Relaxed surfaces of TlTi4C2Au3 (P-6m2)

Miller indices refer to the conventional cell with roughly a = 3.1 Å, c = 18.3 Å. A slab's termination, or an adsorbate's site, needn't be the most stable one. Unless it was free, the lattice is the bulk crystal's, which may come from another functional.

A (0001) slab (3 Au, 2 C, 4 Ti and 1 Tl atoms), relaxed in RPBE with the first 7 atoms held:
10
Lattice="3.1546 0 0 -1.5773 2.732 0 0 0 30.8577" pbc="T T F"
Au 1.577 0.911 6.108
Au 0 1.821 8.462
Ti 0 0 10.605
C 1.577 0.911 11.749
Ti 0 1.821 12.857
Tl 0 0 15.354
Ti 0 1.821 17.852
C 1.577 0.911 18.965
Ti 0 0 20.079
Au 0 1.821 22.216

A (0001) slab with O added as an adsorbate (9 Au, 6 C, 1 O, 12 Ti and 3 Tl atoms), relaxed in RPBE with the first 21 atoms held:
31
Lattice="0 5.4639 0 -4.7319 2.732 0 0 0 30.8577" pbc="T T F"
Au -1.577 0.911 6.108
Au -3.155 3.643 6.108
Au 0 3.643 6.108
Au -3.155 1.821 8.462
Au 0 1.821 8.462
Au -1.577 4.553 8.462
Ti 0 0 10.605
Ti -1.577 2.732 10.605
Ti -3.155 5.464 10.605
C -1.577 0.911 11.749
C -3.155 3.643 11.749
C 0 3.643 11.749
Ti -3.155 1.821 12.857
Ti 0 1.821 12.857
Ti -1.577 4.553 12.857
Tl 0 0 15.354
Tl -1.577 2.732 15.354
Tl -3.155 5.464 15.354
Ti -3.155 1.821 17.852
Ti 0 1.821 17.852
Ti -1.577 4.553 17.852
C -1.577 0.911 18.959
C -3.155 3.643 18.976
C 0 3.643 18.959
Ti -1.567 2.726 20.094
Ti -3.155 5.476 20.094
Ti -0.01 5.458 20.094
Au -0.114 1.887 22.251
Au -1.463 4.619 22.251
Au -3.155 7.153 22.251
O -3.155 3.643 23.311

A (0001) slab with O added as an adsorbate (9 Au, 6 C, 1 O, 12 Ti and 3 Tl atoms), relaxed in RPBE with the first 24 atoms held:
31
Lattice="0 5.4639 0 -4.7319 2.732 0 0 0 30.8577" pbc="T T F"
Au -3.155 1.821 6.144
Au 0 1.821 6.144
Au -1.577 4.553 6.144
Ti 0 0 8.282
Ti -1.577 2.732 8.282
Ti -3.155 5.464 8.282
C -1.577 0.911 9.398
C -3.155 3.643 9.398
C 0 3.643 9.398
Ti -3.155 1.821 10.506
Ti 0 1.821 10.506
Ti -1.577 4.553 10.506
Tl 0 0 13.003
Tl -1.577 2.732 13.003
Tl -3.155 5.464 13.003
Ti -3.155 1.821 15.501
Ti 0 1.821 15.501
Ti -1.577 4.553 15.501
C -1.577 0.911 16.609
C -3.155 3.643 16.609
C 0 3.643 16.609
Ti 0 0 17.753
Ti -1.577 2.732 17.753
Ti -3.155 5.464 17.753
Au -3.166 1.828 19.902
Au -0.001 1.81 19.902
Au -1.568 4.559 19.902
Au -1.739 1.004 22.257
Au -0.001 3.457 22.258
Au -2.995 3.736 22.258
O -0.001 0 23.09

A (0001) slab with O added as an adsorbate (9 Au, 6 C, 1 O, 12 Ti and 3 Tl atoms), relaxed in RPBE with the first 21 atoms held:
31
Lattice="0 5.4639 0 -4.7319 2.732 0 0 0 30.8577" pbc="T T F"
Au -1.577 0.911 6.108
Au -3.155 3.643 6.108
Au 0 3.643 6.108
Au -3.155 1.821 8.462
Au 0 1.821 8.462
Au -1.577 4.553 8.462
Ti 0 0 10.605
Ti -1.577 2.732 10.605
Ti -3.155 5.464 10.605
C -1.577 0.911 11.749
C -3.155 3.643 11.749
C 0 3.643 11.749
Ti -3.155 1.821 12.857
Ti 0 1.821 12.857
Ti -1.577 4.553 12.857
Tl 0 0 15.354
Tl -1.577 2.732 15.354
Tl -3.155 5.464 15.354
Ti -3.155 1.821 17.852
Ti 0 1.821 17.852
Ti -1.577 4.553 17.852
C -1.573 0.908 18.96
C -3.159 3.64 18.96
C 0 3.647 18.96
Ti 0 0 20.098
Ti -1.577 2.732 20.1
Ti -3.155 5.464 20.1
Au -3.102 1.791 22.24
Au 0 1.882 22.24
Au -1.63 4.523 22.24
O 0 0 23.45

A (0001) slab with O added as an adsorbate (9 Au, 6 C, 1 O, 12 Ti and 3 Tl atoms), relaxed in RPBE with the first 21 atoms held:
31
Lattice="0 5.4639 0 -4.7319 2.732 0 0 0 30.8577" pbc="T T F"
Au -1.577 0.911 6.108
Au -3.155 3.643 6.108
Au 0 3.643 6.108
Au -3.155 1.821 8.462
Au 0 1.821 8.462
Au -1.577 4.553 8.462
Ti 0 0 10.605
Ti -1.577 2.732 10.605
Ti -3.155 5.464 10.605
C -1.577 0.911 11.749
C -3.155 3.643 11.749
C 0 3.643 11.749
Ti -3.155 1.821 12.857
Ti 0 1.821 12.857
Ti -1.577 4.553 12.857
Tl 0 0 15.354
Tl -1.577 2.732 15.354
Tl -3.155 5.464 15.354
Ti -3.155 1.821 17.852
Ti 0 1.821 17.852
Ti -1.577 4.553 17.852
C -1.577 0.911 18.747
C -3.154 3.643 19.004
C 0 3.643 19.004
Ti -0.089 0.051 20.123
Ti -1.577 2.628 20.123
Ti -3.064 5.516 20.123
O -1.576 0.91 21.143
Au -3.782 2.183 22.622
Au -1.573 3.823 22.623
Au -4.098 4.915 22.623

A (0001) slab (9 Au, 6 C, 12 Ti and 3 Tl atoms), relaxed in RPBE with the first 24 atoms held:
30
Lattice="0 5.4639 0 -4.7319 2.732 0 0 0 30.8577" pbc="T T F"
Au -3.155 1.821 6.144
Au 0 1.821 6.144
Au -1.577 4.553 6.144
Ti 0 0 8.282
Ti -1.577 2.732 8.282
Ti -3.155 5.464 8.282
C -1.577 0.911 9.398
C -3.155 3.643 9.398
C 0 3.643 9.398
Ti -3.155 1.821 10.506
Ti 0 1.821 10.506
Ti -1.577 4.553 10.506
Tl 0 0 13.003
Tl -1.577 2.732 13.003
Tl -3.155 5.464 13.003
Ti -3.155 1.821 15.501
Ti 0 1.821 15.501
Ti -1.577 4.553 15.501
C -1.577 0.911 16.609
C -3.155 3.643 16.609
C 0 3.643 16.609
Ti 0 0 17.753
Ti -1.577 2.732 17.753
Ti -3.155 5.464 17.753
Au -3.164 1.827 19.858
Au -1.571 4.548 19.891
Au -4.724 4.551 19.891
Au -0.565 3.201 22.429
Au -3.055 4.353 22.429
Au -2.808 1.621 22.644

A (0001) slab with OH added as an adsorbate (9 Au, 6 C, 1 H, 1 O, 12 Ti and 3 Tl atoms), relaxed in RPBE with the first 21 atoms held:
32
Lattice="0 5.4639 0 -4.7319 2.732 0 0 0 30.8577" pbc="T T F"
Au -1.577 0.911 6.108
Au -3.155 3.643 6.108
Au 0 3.643 6.108
Au -3.155 1.821 8.462
Au 0 1.821 8.462
Au -1.577 4.553 8.462
Ti 0 0 10.605
Ti -1.577 2.732 10.605
Ti -3.155 5.464 10.605
C -1.577 0.911 11.749
C -3.155 3.643 11.749
C 0 3.643 11.749
Ti -3.155 1.821 12.857
Ti 0 1.821 12.857
Ti -1.577 4.553 12.857
Tl 0 0 15.354
Tl -1.577 2.732 15.354
Tl -3.155 5.464 15.354
Ti -3.155 1.821 17.852
Ti 0 1.821 17.852
Ti -1.577 4.553 17.852
C -1.577 0.911 18.966
C -3.155 3.643 18.957
C 0 3.643 18.957
Ti -4.719 2.725 20.106
Ti -1.577 2.747 20.106
Ti -3.168 5.456 20.106
Au -3.182 1.837 22.205
Au -1.577 4.523 22.206
Au -4.705 4.568 22.207
O -1.577 0.911 23.817
H -1.575 0.91 24.79

A (0001) slab with OH added as an adsorbate (9 Au, 6 C, 1 H, 1 O, 12 Ti and 3 Tl atoms), relaxed in RPBE with the first 21 atoms held:
32
Lattice="0 5.4639 0 -4.7319 2.732 0 0 0 30.8577" pbc="T T F"
Au -1.577 0.911 6.108
Au -3.155 3.643 6.108
Au 0 3.643 6.108
Au -3.155 1.821 8.462
Au 0 1.821 8.462
Au -1.577 4.553 8.462
Ti 0 0 10.605
Ti -1.577 2.732 10.605
Ti -3.155 5.464 10.605
C -1.577 0.911 11.749
C -3.155 3.643 11.749
C 0 3.643 11.749
Ti -3.155 1.821 12.857
Ti 0 1.821 12.857
Ti -1.577 4.553 12.857
Tl 0 0 15.354
Tl -1.577 2.732 15.354
Tl -3.155 5.464 15.354
Ti -3.155 1.821 17.852
Ti 0 1.821 17.852
Ti -1.577 4.553 17.852
C -3.152 3.645 18.957
C -0.003 3.645 18.957
C -1.577 6.369 18.965
Ti -4.703 2.732 20.112
Ti -1.577 2.725 20.091
Ti -3.184 5.464 20.112
Au -3.119 1.843 22.228
Au -0.035 1.843 22.228
Au -1.577 4.526 22.169
O -1.577 1.399 23.965
H -1.577 2.022 24.713

A (0001) slab with OH added as an adsorbate (9 Au, 6 C, 1 H, 1 O, 12 Ti and 3 Tl atoms), relaxed in RPBE with the first 21 atoms held:
32
Lattice="0 5.4639 0 -4.7319 2.732 0 0 0 30.8577" pbc="T T F"
Au -1.577 0.911 6.108
Au -3.155 3.643 6.108
Au 0 3.643 6.108
Au -3.155 1.821 8.462
Au 0 1.821 8.462
Au -1.577 4.553 8.462
Ti 0 0 10.605
Ti -1.577 2.732 10.605
Ti -3.155 5.464 10.605
C -1.577 0.911 11.749
C -3.155 3.643 11.749
C 0 3.643 11.749
Ti -3.155 1.821 12.857
Ti 0 1.821 12.857
Ti -1.577 4.553 12.857
Tl 0 0 15.354
Tl -1.577 2.732 15.354
Tl -3.155 5.464 15.354
Ti -3.155 1.821 17.852
Ti 0 1.821 17.852
Ti -1.577 4.553 17.852
C -1.578 0.911 18.959
C -3.154 3.643 18.96
C 0 3.642 18.96
Ti -4.731 2.732 20.082
Ti -1.578 2.73 20.115
Ti -3.155 5.466 20.115
Au -0.001 1.8 22.209
Au -1.56 4.564 22.207
Au -3.174 7.296 22.21
O -4.706 2.733 23.899
H -4.671 2.734 24.872

A (0001) slab with OH added as an adsorbate (9 Au, 6 C, 1 H, 1 O, 12 Ti and 3 Tl atoms), relaxed in RPBE with the first 21 atoms held:
32
Lattice="0 5.4639 0 -4.7319 2.732 0 0 0 30.8577" pbc="T T F"
Au -1.577 0.911 6.108
Au -3.155 3.643 6.108
Au 0 3.643 6.108
Au -3.155 1.821 8.462
Au 0 1.821 8.462
Au -1.577 4.553 8.462
Ti 0 0 10.605
Ti -1.577 2.732 10.605
Ti -3.155 5.464 10.605
C -1.577 0.911 11.749
C -3.155 3.643 11.749
C 0 3.643 11.749
Ti -3.155 1.821 12.857
Ti 0 1.821 12.857
Ti -1.577 4.553 12.857
Tl 0 0 15.354
Tl -1.577 2.732 15.354
Tl -3.155 5.464 15.354
Ti -3.155 1.821 17.852
Ti 0 1.821 17.852
Ti -1.577 4.553 17.852
C -3.149 3.639 18.959
C 0 3.65 18.959
C -1.583 6.371 18.959
Ti 0 0.038 20.106
Ti -1.544 2.713 20.106
Ti -3.188 5.445 20.106
Au -3.155 1.821 22.186
Au 0 1.821 22.219
Au -1.577 4.553 22.186
O 0 1.821 24.305
H 0 1.821 25.271
